Relaxed point defects in Nb8Ni2PdSb4 (I-42m)

Each is one defect in a periodic cell, named by the atoms that it adds and removes. Nearby atoms may have rearranged, and its site needn't be the most stable one. Unless it was free, the lattice is the bulk crystal's, which may come from another functional.

One interstitial H atom (HNb24Ni6Pd3Sb12), relaxed in r2SCAN with the lattice free:
46
Lattice="5.2599 -5.2722 7.3584 -5.2631 -5.2684 -7.3534 5.2713 -5.2652 -7.3616" pbc="T T T"
Sb 1.609 -8.972 -11.161
Sb 3.687 -6.896 -8.718
Nb 3.097 -9.733 -8.617
Nb 0.881 -7.507 -8.584
Nb -2.212 -6.141 -8.491
Ni 5.273 -10.566 -7.351
Ni 0.017 -5.285 -7.339
Nb 6.108 -12.742 -6.17
Sb 1.595 -8.995 -6.236
Nb 4.43 -8.399 -6.166
Nb 2.178 -6.158 -6.169
Nb -2.162 -4.465 -6.164
Nb 3.106 -11.421 -6.081
Nb -0.837 -7.471 -6.077
Ni 5.272 -10.566 -4.901
Ni 0.013 -5.305 -4.896
Sb 3.682 -6.891 -3.798
Nb 4.417 -12.776 -3.698
Nb 7.461 -11.413 -3.734
Nb 3.09 -9.723 -3.719
Nb 0.846 -7.474 -3.714
Nb -0.826 -3.129 -3.718
Nb 6.111 -8.392 -3.63
Nb -2.164 -6.141 -3.62
Nb 2.187 -4.454 -3.631
Ni 5.305 -10.515 -2.463
Ni 0.008 -5.296 -2.446
Pd 5.275 -5.289 -2.447
H 4.654 -11.933 -2.041
Sb 1.589 -8.978 -1.353
Nb 4.419 -8.4 -1.26
Nb 2.168 -6.148 -1.263
Nb 7.447 -9.735 -1.173
Nb -0.839 -7.469 -1.175
Nb 0.843 -3.124 -1.165
Sb 6.853 -6.898 -1.087
Sb 3.666 -3.737 -1.061
Pd 0.023 -0.051 -0.001
Sb 3.674 -6.902 1.096
Sb 8.94 -9.002 1.332
Nb 6.107 -8.401 1.285
Nb 2.17 -4.472 1.29
Sb 1.591 -1.632 1.382
Pd 5.254 -5.318 2.466
Sb 6.862 -6.896 3.826
Sb 3.675 -3.71 3.823

One interstitial He atom (HeNb40Ni10Pd5Sb20), relaxed in r2SCAN with the lattice free:
76
Lattice="-0.0001 -10.5447 0.0001 -5.2725 5.2722 12.248 -21.0898 -0.0005 24.4963" pbc="T T T"
Pd -0.031 -0.031 0.041
Nb -0.868 -3.135 1.166
Sb -1.624 -1.624 3.518
Nb -2.204 -4.46 3.598
Nb -3.133 -9.733 3.693
Sb -3.7 -3.7 5.962
Nb -4.468 -8.408 6.125
Nb -3.131 -0.871 6.054
Pd -5.304 -5.304 7.251
Ni -5.304 -0.032 7.32
Nb -6.143 -8.403 8.508
Nb -4.468 -2.207 8.508
Sb -6.935 -3.674 8.626
He -5.305 -5.305 9.769
Ni -5.305 -0.032 9.769
Sb -6.935 -6.935 10.913
Nb -8.402 -4.467 11.03
Nb -6.143 -2.206 11.031
Nb -7.483 0.796 10.95
Sb -8.979 -1.631 11.124
Ni -5.305 -0.032 12.219
Sb -8.982 1.563 13.312
Nb -8.408 -6.14 13.414
Nb -11.415 -7.479 13.484
Nb -9.739 -3.131 13.484
Nb -7.479 -0.871 13.484
Sb -6.909 -3.7 13.577
Ni -10.577 -5.305 14.671
Pd -10.577 -0.032 14.664
Nb -11.42 -3.133 15.846
Nb -9.733 3.068 15.846
Nb -12.749 -6.148 15.941
Sb -8.985 -1.624 16.021
Sb -12.168 1.56 16.021
Ni -10.577 -5.304 17.116
Sb -12.181 -1.636 18.21
Nb -12.75 -4.466 18.302
Nb -15.011 -2.206 18.302
Nb -13.68 0.804 18.373
Nb -11.413 3.072 18.373
Sb -14.255 -6.899 18.474
Ni -15.849 -0.032 19.568
Sb -17.448 -6.904 20.663
Sb -14.251 -3.706 20.662
Nb -16.677 -2.21 20.836
Nb -13.675 -0.871 20.756
Nb -15.021 2.146 20.836
Nb -12.755 4.412 20.835
Pd -15.849 -5.305 22.017
Ni -15.849 -0.032 22.017
Sb -19.492 -8.947 23.161
Nb -18.945 -6.133 23.199
Nb -15.022 -2.211 23.198
Nb -16.678 2.145 23.199
Nb -18.024 -0.87 23.279
Sb -17.448 -3.707 23.372
Ni -15.849 -0.033 24.467
Sb -17.444 3.645 25.561
Nb -20.286 -7.473 25.661
Nb -18.948 -4.467 25.732
Nb -18.018 0.804 25.661
Sb -19.517 -1.637 25.825
Ni -21.122 -5.305 26.919
Sb -19.529 1.56 28.014
Nb -18.95 4.397 28.094
Nb -21.965 -7.477 28.189
Nb -20.278 -3.133 28.189
Ni -21.122 -5.305 29.364
Pd -21.122 -0.033 29.371
Nb -23.29 -6.141 30.621
Nb -21.96 -3.131 30.55
Sb -22.716 1.562 30.722
Nb -23.297 -4.468 33.004
Nb -24.216 0.795 33.084
Sb -24.764 3.609 33.122
Nb -25.557 2.142 35.526

One interstitial Be atom (BeNb40Ni10Pd5Sb20), relaxed in r2SCAN with the lattice free:
76
Lattice="0 -10.5458 0 -5.2729 5.2729 12.2387 -21.0916 0 24.4774" pbc="T T T"
Nb -0.79 -3.119 1.181
Sb -1.568 -1.611 3.539
Nb -3.082 -9.723 3.714
Nb -2.139 -4.453 3.651
Sb -3.653 -3.696 5.998
Nb -3.074 -0.859 6.079
Nb -4.416 -8.39 6.163
Pd -5.253 -5.295 7.338
Ni -5.253 -0.023 7.341
Nb -6.098 -8.397 8.528
Nb -4.407 -2.194 8.528
Sb -6.841 -3.707 8.703
Ni -5.253 -0.023 9.795
Sb -6.855 -6.898 10.887
Nb -7.444 0.813 10.973
Nb -8.349 -4.486 11.061
Nb -6.063 -2.199 11.061
Sb -8.854 -1.694 11.08
Ni -10.526 -5.295 12.24
Be -10.526 -0.023 12.24
Nb -8.349 -6.105 13.42
Sb -8.854 1.649 13.401
Nb -11.361 -7.487 13.508
Nb -9.69 -3.104 13.508
Nb -7.444 -0.858 13.508
Sb -6.855 -3.693 13.594
Pd -10.526 -0.023 14.567
Ni -10.526 -5.295 14.686
Nb -11.368 -3.136 15.889
Nb -13.639 -0.865 15.889
Nb -9.683 3.091 15.889
Nb -12.697 -6.141 15.953
Sb -8.943 -1.605 16.036
Sb -12.108 1.56 16.036
Ni -10.526 -5.295 17.14
Sb -12.125 -1.622 18.237
Nb -12.704 -4.459 18.318
Nb -14.962 -2.201 18.318
Nb -13.62 0.814 18.402
Nb -11.362 3.072 18.402
Sb -14.199 -6.895 18.483
Ni -15.798 -0.023 19.58
Sb -17.381 -6.878 20.683
Sb -14.216 -3.713 20.683
Nb -16.641 -2.182 20.83
Nb -13.627 -0.868 20.766
Nb -14.956 2.137 20.83
Nb -12.685 4.408 20.83
Ni -15.798 -0.023 22.034
Pd -15.798 -5.295 22.152
Sb -19.469 -8.966 23.125
Nb -18.88 -6.131 23.211
Nb -14.963 -2.214 23.211
Nb -16.634 2.169 23.211
Sb -17.47 -3.624 23.318
Nb -17.975 -0.832 23.3
Ni -21.071 -5.295 24.479
Pd -21.071 -0.023 24.479
Sb -17.47 3.579 25.64
Nb -20.261 -7.472 25.658
Nb -18.88 -4.46 25.747
Nb -17.975 0.787 25.658
Sb -19.469 -1.625 25.833
Ni -21.071 -5.295 26.924
Sb -19.483 1.566 28.017
Nb -21.917 -7.467 28.192
Nb -20.226 -3.124 28.192
Ni -21.071 -5.295 29.379
Pd -21.071 -0.023 29.382
Nb -23.25 -6.132 30.641
Nb -21.908 -3.117 30.556
Sb -22.671 1.577 30.722
Nb -23.242 -4.45 33.005
Nb -24.185 0.82 33.069
Sb -24.756 3.662 33.18
Nb -25.534 2.154 35.539

One interstitial Li atom (LiNb40Ni10Pd5Sb20), relaxed in r2SCAN with the lattice free:
76
Lattice="0 -10.5468 0 -5.2734 5.2734 12.2536 -21.0935 0 24.5072" pbc="T T T"
Nb -0.871 -3.145 1.167
Sb -1.628 -1.63 3.515
Nb -2.208 -4.468 3.59
Nb -3.133 -9.741 3.686
Sb -3.707 -3.709 5.954
Nb -4.47 -8.419 6.108
Nb -3.134 -0.876 6.05
Pd -5.307 -5.309 7.284
Ni -5.307 -0.035 7.315
Nb -6.144 -8.396 8.502
Nb -4.47 -2.222 8.502
Sb -6.966 -3.65 8.587
Li -5.307 -5.309 9.764
Ni -5.307 -0.035 9.764
Sb -6.966 -6.967 10.942
Nb -7.484 0.782 10.945
Nb -8.394 -4.472 11.027
Nb -6.144 -2.222 11.027
Sb -8.979 -1.637 11.118
Pd -5.307 -5.309 12.245
Ni -5.307 -0.035 12.214
Sb -8.988 1.557 13.307
Nb -8.417 -6.146 13.421
Nb -11.421 -7.482 13.479
Nb -9.74 -3.136 13.479
Nb -7.48 -0.876 13.479
Sb -6.907 -3.709 13.575
Ni -10.581 -5.309 14.67
Pd -10.581 -0.035 14.663
Nb -11.422 -3.135 15.843
Nb -9.739 3.064 15.843
Nb -12.755 -6.15 15.939
Sb -8.986 -1.63 16.014
Sb -12.175 1.559 16.014
Ni -10.581 -5.309 17.113
Sb -12.181 -1.635 18.208
Nb -12.753 -4.468 18.304
Nb -15.013 -2.208 18.304
Nb -13.691 0.802 18.362
Nb -11.418 3.075 18.362
Sb -14.261 -6.902 18.476
Ni -15.854 -0.035 19.569
Sb -17.456 -6.911 20.664
Sb -14.252 -3.707 20.664
Nb -16.671 -2.212 20.837
Nb -13.668 -0.872 20.756
Nb -15.036 2.142 20.837
Nb -12.757 4.42 20.837
Pd -15.854 -5.309 22.018
Ni -15.854 -0.035 22.018
Sb -19.469 -8.924 23.196
Nb -18.95 -6.126 23.199
Nb -15.036 -2.212 23.199
Nb -16.671 2.142 23.199
Nb -18.04 -0.872 23.281
Sb -17.456 -3.707 23.372
Ni -15.854 -0.035 24.467
Sb -17.447 3.645 25.561
Nb -20.29 -7.472 25.674
Nb -18.955 -4.468 25.732
Nb -18.017 0.802 25.674
Sb -19.527 -1.635 25.828
Ni -21.127 -5.309 26.924
Sb -19.533 1.559 28.022
Nb -18.953 4.397 28.097
Nb -21.968 -7.483 28.193
Nb -20.286 -3.135 28.193
Ni -21.127 -5.309 29.366
Pd -21.127 -0.035 29.373
Nb -23.291 -6.146 30.615
Nb -21.968 -3.136 30.557
Sb -22.72 1.557 30.729
Nb -23.313 -4.472 33.009
Nb -24.224 0.782 33.091
Sb -24.742 3.58 33.094
Nb -25.564 2.151 35.534

One interstitial Cl atom (ClNb40Ni10Pd5Sb20), relaxed in r2SCAN with the lattice free:
76
Lattice="-0.0419 -10.5862 -0.0112 -5.2591 5.2591 -12.2675 21.1462 0.1099 24.5351" pbc="T T T"
Nb -4.43 -2.233 -11.042
Nb -3.113 -0.855 -8.659
Nb -2.183 4.414 -8.651
Sb -3.662 -3.676 -8.612
Sb -1.625 -1.616 -6.28
Nb -2.204 -4.471 -6.172
Nb -0.82 3.147 -6.204
Pd 0.071 -0.072 -4.954
Ni -0.024 -5.311 -4.932
Sb -1.624 1.623 -3.842
Nb 0.877 3.093 -3.757
Nb -0.867 -3.141 -3.731
Sb 1.596 -1.597 -3.515
Ni -0.027 -5.359 -2.499
Nb 2.203 -6.094 -1.3
Nb 0.796 -3.236 -1.269
Nb 3.235 -0.798 -1.269
Sb 1.888 1.72 -1.253
Sb 3.691 -3.692 -1.114
Ni -0.022 -5.355 -0.011
Sb 1.642 -1.644 0.96
Sb 3.679 -6.893 1.065
Nb 3.141 0.832 1.196
Nb 2.164 -4.461 1.259
Nb 4.46 -2.166 1.259
Nb 6.143 2.201 1.284
Pd 5.269 -5.27 2.417
Ni 5.316 0.021 2.443
Nb 4.415 -8.375 3.605
Nb 8.374 -4.417 3.605
Nb 6.113 -2.148 3.609
Nb 7.457 0.89 3.749
Sb 6.848 -6.849 3.81
Sb 3.672 -3.673 3.766
Ni 5.253 0.057 4.873
Sb 6.874 -3.635 5.988
Nb 9.729 -3.057 6.096
Nb 7.451 -0.779 6.112
Nb 6.068 -8.362 6.167
Nb 8.361 -6.069 6.167
Sb 8.934 1.693 6.295
Ni 10.569 -5.236 7.336
Sb 8.986 -1.543 8.448
Sb 12.17 1.641 8.448
Nb 8.399 -4.393 8.537
Nb 7.403 -9.702 8.602
Nb 9.701 -7.404 8.602
Nb 11.418 -3.057 8.577
Ni 10.617 -5.233 9.769
Pd 10.628 -0.001 9.847
Nb 11.352 -7.463 10.968
Nb 12.799 -4.49 11.008
Nb 9.869 -3.022 10.975
Nb 13.649 0.758 10.975
Sb 14.166 3.48 11.014
Sb 12.271 -1.644 11.159
Ni 10.613 -5.238 12.256
Sb 12.151 -8.939 13.333
Nb 12.75 -6.09 13.493
Nb 15.054 2.227 13.464
Sb 14.209 -3.582 13.609
Nb 13.685 -0.775 13.552
Pd 15.957 -5.33 14.537
Ni 15.865 0.052 14.71
Sb 14.194 -6.857 15.923
Nb 16.731 2.292 15.884
Nb 14.997 -2.089 16.016
Ni 15.829 0.115 17.14
Pd 15.767 -5.14 17.297
Nb 17.998 0.929 18.331
Nb 16.666 -2.084 18.379
Sb 17.426 -6.799 18.461
Nb 18.943 -6.051 20.845
Nb 18.052 -0.768 20.778
Cl 20.542 -9.915 23.277
Nb 20.376 -7.431 23.275

One interstitial O atom (Nb40Ni10OPd5Sb20), relaxed in r2SCAN with the lattice free:
76
Lattice="-10.5335 -0.014 -0.0162 -5.2551 -5.2746 12.3043 -21.0298 -0.0081 24.6011" pbc="T T T"
Ni -5.253 -0.029 2.465
Nb -7.419 -0.834 3.695
Ni -5.259 -0.022 4.924
Sb -8.925 -1.54 6.118
Nb -13.624 -0.864 6.087
Nb -6.105 -2.189 6.201
Ni -15.799 -0.026 7.37
Nb -9.637 -3.091 8.278
Nb -14.97 -2.199 8.526
Sb -12.126 -1.645 8.464
Nb -7.468 -0.871 8.649
Sb -6.848 -3.695 8.729
Pd -10.498 -0.077 9.84
Ni -15.807 -0.032 9.82
O -9.84 -3.632 10.164
Sb -14.242 -3.696 10.897
Nb -13.614 -0.858 11.03
Nb -16.666 -2.194 11.09
Nb -8.277 -4.443 11.168
Nb -11.488 -3.102 11.175
Sb -8.914 -1.446 11.418
Ni -15.783 -0.029 12.29
Nb -14.936 -2.204 13.449
Nb -12.688 -4.445 13.494
Sb -12.133 -1.59 13.465
Nb -9.689 -3.112 13.62
Nb -17.91 -0.82 13.647
Sb -17.37 -3.687 13.652
Ni -15.75 -0.032 14.753
Sb -14.174 -3.675 15.848
Nb -18.867 -4.453 16.025
Nb -11.333 -3.117 15.965
Nb -16.6 -2.204 16.037
Nb -13.598 -0.84 15.955
Sb -19.438 -1.616 16.13
Pd -15.845 -5.219 17.161
Ni -15.779 -0.025 17.212
Sb -22.621 -1.616 18.302
Nb -12.671 -4.425 18.4
Nb -14.931 -2.199 18.394
Nb -20.202 -3.134 18.484
Nb -17.949 -0.862 18.496
Sb -17.379 -3.695 18.608
Ni -26.309 -0.053 19.636
Pd -21.026 -0.033 19.68
Sb -14.19 -3.702 20.785
Nb -21.884 -3.123 20.837
Nb -24.112 -0.892 20.822
Nb -18.877 -4.478 20.959
Nb -16.602 -2.171 20.963
Sb -19.443 -1.636 21.043
Ni -26.339 -0.054 22.152
Sb -22.607 -1.604 23.208
Nb -23.191 -4.412 23.319
Nb -25.443 -2.191 23.332
Nb -20.189 -3.128 23.407
Nb -28.491 -0.874 23.404
Sb -17.343 -3.707 23.492
Ni -26.309 -0.061 24.634
Pd -21.024 -0.023 24.602
Sb -24.681 -3.677 25.706
Nb -21.852 -3.116 25.772
Nb -24.115 -0.846 25.786
Nb -18.861 -4.432 25.868
Nb -27.13 -2.223 25.865
Sb -29.96 -1.616 25.94
Pd -26.261 -5.289 27.059
Sb -22.611 -1.606 28.138
Nb -23.191 -4.447 28.261
Nb -30.714 -3.147 28.263
Nb -25.444 -2.19 28.254
Sb -27.868 -3.691 28.395
Sb -24.712 -3.7 30.613
Nb -32.403 -3.12 30.634
Nb -29.385 -4.451 30.735
Nb -33.793 -4.49 33.11

One interstitial N atom (NNb40Ni10Pd5Sb20), relaxed in r2SCAN with the lattice free:
76
Lattice="0.0359 -10.5297 -0.0054 5.2454 5.2533 12.2857 -0.1145 21.0723 24.595" pbc="T T T"
Nb 0.838 -3.099 3.75
Ni 0.018 -5.27 4.92
Pd -0.002 -0.008 4.927
Nb 2.203 -4.437 6.148
Nb 0.852 3.102 6.104
Sb 1.6 -1.597 6.276
Ni -0.028 5.271 7.409
Sb 1.587 1.551 8.449
Nb 2.423 4.33 8.376
Nb 0.84 -3.107 8.617
Nb 3.103 -0.852 8.637
Sb 3.703 -3.666 8.727
Pd -0.002 0.004 9.853
N 1.282 4.665 9.899
Nb 3.07 0.822 11
Nb 0.848 3.079 11.048
Sb 3.779 3.628 10.993
Nb 4.437 -2.169 11.097
Nb 2.125 6.038 11.127
Sb 1.592 -1.632 11.176
Ni 5.255 -0.008 12.288
Sb 1.574 1.581 13.397
Nb 3.092 -0.856 13.54
Nb 4.411 2.146 13.507
Nb 2.122 4.416 13.499
Nb 0.779 7.444 13.573
Sb 3.627 6.851 13.657
Ni 5.252 -0.015 14.74
Pd -0.055 10.534 14.767
Nb 3.084 0.827 15.936
Nb 0.802 3.092 15.933
Sb 3.644 3.661 15.855
Nb 2.139 6.095 16.035
Nb 4.399 8.345 16.022
Sb 1.561 8.926 16.092
Ni -0.038 5.274 17.213
Sb 1.503 12.116 18.289
Nb 4.397 2.148 18.399
Nb 2.138 4.422 18.408
Nb 0.813 7.429 18.458
Nb 3.044 9.696 18.471
Sb 3.647 6.854 18.554
Ni -0.074 15.802 19.674
Sb 3.655 3.681 20.764
Nb 2.949 11.404 20.806
Nb 0.761 13.65 20.847
Nb 2.148 6.114 20.928
Nb 4.383 8.35 20.888
Sb 1.557 8.932 21.032
Ni -0.086 15.812 22.131
Ni 4.902 10.598 22.181
Sb 1.505 12.15 23.206
Nb 4.316 12.752 23.33
Nb 2.093 14.976 23.317
Nb 0.779 17.957 23.431
Sb 3.641 6.875 23.469
Nb 2.937 9.687 23.48
Ni 5.149 10.54 24.638
Pd -0.023 10.596 24.639
Sb 3.584 14.218 25.69
Nb 2.999 11.384 25.787
Nb 0.744 13.631 25.779
Nb 2.074 16.65 25.842
Nb 4.352 8.363 25.865
Sb 1.472 19.474 26.003
Ni 5.197 10.515 27.053
Sb 1.506 12.133 28.157
Nb 4.369 12.688 28.188
Nb 2.066 14.979 28.19
Nb 2.992 20.241 28.348
Sb 3.571 17.403 28.378
Sb 3.652 14.215 30.455
Nb 2.998 21.914 30.709
Nb 4.321 18.9 30.752
Pd 5.165 15.761 31.958
Nb 4.341 23.223 33.139

One interstitial F atom (FNb40Ni10Pd5Sb20), relaxed in r2SCAN with the lattice free:
76
Lattice="-0.0147 -10.5569 0.0402 -5.2249 5.225 12.2503 -21.0215 -0.1217 24.5006" pbc="T T T"
Nb -0.823 -3.123 1.2
Nb -2.184 -4.481 3.637
Sb -1.599 -1.639 3.56
Nb -3.12 -9.762 3.787
Sb -3.686 -3.719 6.002
Nb -3.086 -0.883 6.1
Nb -4.437 -8.413 6.191
Ni -5.258 -0.038 7.341
Pd -5.188 -5.412 7.365
Sb -6.916 -3.684 8.362
Nb -4.456 -2.233 8.523
Nb -6.107 -8.411 8.556
Ni -5.221 0.015 9.783
Sb -6.867 -6.961 10.958
Nb -8.549 -4.534 11.004
F -6.531 -4.069 10.969
Nb -6.065 -2.051 11.004
Nb -7.43 0.783 10.98
Sb -8.947 -1.653 11.18
Sb -8.879 1.507 13.352
Nb -11.325 -7.57 13.532
Nb -8.333 -6.182 13.456
Nb -9.641 -3.215 13.507
Nb -7.384 -0.958 13.507
Sb -6.769 -3.83 13.763
Ni -10.514 -5.373 14.723
Pd -10.489 -0.11 14.679
Nb -11.343 -3.191 15.888
Nb -13.603 -0.951 15.858
Nb -9.648 3.004 15.858
Nb -12.673 -6.208 16.022
Sb -12.093 1.493 16.01
Sb -8.907 -1.693 16.056
Ni -10.501 -5.345 17.177
Sb -12.105 -1.688 18.252
Nb -13.662 0.737 18.313
Nb -11.336 3.063 18.313
Nb -12.678 -4.526 18.373
Nb -14.942 -2.289 18.351
Sb -14.211 -6.96 18.564
Ni -15.787 -0.117 19.591
Sb -17.401 -7.003 20.726
Sb -14.168 -3.77 20.726
Nb -13.591 -0.919 20.773
Nb -16.613 -2.309 20.878
Nb -14.95 2.064 20.882
Nb -12.663 4.35 20.882
Ni -15.84 -0.153 22.033
Pd -15.743 -5.429 22.058
Sb -19.435 -9.079 23.208
Nb -16.607 2.056 23.23
Nb -18.851 -6.249 23.257
Nb -14.922 -2.32 23.257
Sb -17.345 -3.826 23.412
Nb -17.949 -0.979 23.352
Ni -21.009 -5.393 24.521
Ni -15.778 -0.162 24.521
Pd -20.834 -0.337 24.635
Sb -17.332 3.504 25.603
Nb -20.214 -7.613 25.707
Nb -17.927 0.673 25.7
Nb -18.826 -4.622 25.782
Sb -19.334 -1.837 25.96
Ni -21.023 -5.433 26.973
Sb -19.41 1.449 28.06
Nb -21.859 -7.602 28.287
Nb -20.188 -3.274 28.273
Ni -21.051 -5.445 29.427
Pd -21 -0.171 29.414
Nb -21.87 -3.268 30.623
Nb -23.208 -6.285 30.691
Sb -22.602 1.43 30.762
Nb -23.21 -4.614 33.056
Nb -24.088 0.667 33.128
Sb -24.655 3.484 33.234
Nb -25.418 2.002 35.602

One interstitial B atom (BNb40Ni10Pd5Sb20), relaxed in r2SCAN with the lattice free:
76
Lattice="-0.0419 -10.5193 -0.0378 -5.2069 -5.2363 12.2741 -20.9282 0.0049 24.5076" pbc="T T T"
Nb -0.842 -3.085 1.19
Nb -2.174 -4.442 3.568
Sb -1.591 -1.607 3.588
Nb -3.141 -9.7 3.699
Sb -3.729 -3.696 5.89
Nb -3.144 -11.405 6.081
Nb -4.475 -8.349 6.128
Ni -5.31 -10.505 7.314
Pd -5.325 -5.255 7.306
Nb -4.469 -12.656 8.472
Nb -6.128 -8.336 8.508
Sb -3.7 -6.843 8.68
Sb -6.826 -3.641 8.727
Ni -5.261 -10.477 9.771
Sb -6.8 -6.822 10.905
Nb -7.41 -9.652 10.954
Nb -6.018 -12.626 11.066
Sb -8.868 -1.55 11.165
Nb -7.984 -4.248 11.283
Ni -10.397 -5.216 12.289
Sb -8.887 -8.895 13.306
Nb -7.38 -11.344 13.464
Nb -11.311 -7.384 13.487
Nb -8.25 -6.082 13.501
Nb -9.562 -3.082 13.55
Sb -6.725 -14.189 13.715
Pd -10.514 -10.492 14.645
Ni -10.477 -5.231 14.725
Nb -9.657 -7.413 15.865
Nb -11.299 -3.075 15.899
Nb -13.542 -0.837 15.852
Sb -8.921 -12.087 16.015
Sb -12.095 -8.922 16.037
Nb -12.645 -6.095 15.975
Ni -10.466 -5.249 17.176
Sb -12.128 -12.11 18.244
Nb -14.909 -2.212 18.299
Nb -13.629 -9.686 18.394
Nb -11.34 -7.407 18.408
Nb -12.644 -4.427 18.351
Sb -14.163 -6.87 18.56
Ni -15.836 -10.584 19.408
Sb -17.312 -6.892 20.668
Sb -14.118 -3.631 20.725
Nb -16.62 -2.338 20.746
Nb -13.692 -11.246 20.878
Nb -14.903 -8.499 20.869
Nb -12.629 -6.063 20.909
Ni -16.333 -10.712 21.662
Pd -15.72 -5.302 22.021
B -14.951 -10.177 22.673
Sb -19.348 -8.899 23.086
Nb -14.868 -12.537 23.212
Nb -16.486 -8.407 23.227
Nb -18.759 -6.069 23.204
Nb -17.983 -11.367 23.361
Sb -17.24 -3.638 23.393
Pd -20.913 -10.515 24.466
Ni -20.933 -5.23 24.472
Sb -17.231 -6.834 25.573
Nb -17.834 -9.669 25.683
Nb -20.059 -7.387 25.69
Nb -18.746 -4.398 25.737
Sb -19.373 -12.095 25.882
Ni -20.922 -5.242 26.914
Sb -19.331 -8.898 28.052
Nb -20.131 -13.593 28.216
Nb -21.777 -7.407 28.213
Ni -20.92 -5.256 29.35
Pd -20.882 -10.555 29.381
Nb -21.832 -13.619 30.545
Nb -23.139 -6.12 30.596
Sb -22.558 -8.978 30.67
Nb -23.328 -14.87 32.834
Nb -24.02 -9.69 33.1
Nb -25.305 -8.318 35.581

One interstitial C atom (CNb40Ni10Pd5Sb20), relaxed in r2SCAN with the lattice free:
76
Lattice="-10.5205 -0.0507 -0.0394 -5.2393 -5.2139 12.2545 -20.9484 0.0792 24.5465" pbc="T T T"
Nb -7.344 -0.818 3.678
Pd -10.46 -0.02 4.836
Nb -13.562 -0.85 6.057
Nb -6.063 -2.143 6.162
Sb -8.893 -1.599 6.232
Sb -12.078 -1.636 8.442
Nb -14.914 -2.198 8.503
Nb -9.657 -3.136 8.597
Nb -7.373 -0.84 8.595
Sb -6.839 -3.664 8.753
Ni -15.712 -0.027 9.771
Pd -10.456 -0.031 9.769
Sb -14.11 -3.676 10.881
Nb -13.547 -0.844 10.97
Nb -8.465 -4.394 11.066
Nb -11.204 -3.203 11.076
Nb -16.55 -2.183 11.057
Sb -8.84 -1.525 11.192
C -10.115 -4.381 12.823
Nb -12.486 -4.378 13.393
Nb -14.855 -2.129 13.409
Sb -12.037 -1.507 13.363
Nb -17.824 -0.733 13.52
Sb -17.271 -3.621 13.593
Nb -9.476 -2.73 13.727
Ni -10.418 -5.107 14.693
Sb -14.096 -3.609 15.755
Nb -16.543 -2.1 15.929
Nb -13.528 -0.77 15.925
Nb -18.796 -4.324 15.975
Nb -11.29 -2.958 15.959
Sb -19.39 -1.453 16.169
Ni -10.433 -5.185 17.153
Nb -12.619 -4.376 18.311
Nb -14.88 -2.098 18.296
Sb -22.566 -1.564 18.279
Nb -20.138 -3.068 18.421
Nb -17.852 -0.776 18.435
Sb -17.287 -3.644 18.469
Ni -20.976 -5.231 19.571
Sb -14.131 -3.648 20.619
Nb -18.792 -4.405 20.845
Nb -21.842 -3.072 20.801
Nb -16.564 -2.142 20.817
Nb -24.063 -0.83 20.764
Sb -19.418 -1.557 20.888
Ni -26.265 -0.051 21.916
Nb -25.339 -2.313 23.053
Nb -23.101 -4.394 23.185
Sb -22.58 -1.521 23.154
Nb -28.512 -0.891 23.195
Nb -20.136 -3.021 23.306
Sb -17.288 -3.638 23.403
Ni -26.372 -0.494 24.215
Ni -20.926 -5.19 24.484
Pd -20.987 0.077 24.499
Sb -24.579 -3.553 25.565
Nb -21.752 -2.964 25.681
Nb -24.098 -0.68 25.698
Nb -18.773 -4.308 25.789
Nb -27.063 -2.226 25.835
Sb -29.84 -1.494 25.826
Pd -26.189 -5.142 26.935
Ni -20.915 -5.144 26.953
Sb -22.522 -1.445 28.045
Nb -25.362 -2.051 28.149
Nb -23.073 -4.277 28.163
Nb -30.602 -3.003 28.173
Sb -27.778 -3.6 28.354
Ni -20.927 -5.129 29.395
Sb -24.58 -3.545 30.521
Nb -32.274 -3.01 30.56
Nb -29.278 -4.348 30.689
Ni -31.46 -5.185 31.795
Pd -26.234 -5.098 31.851
Nb -33.649 -4.381 33.004
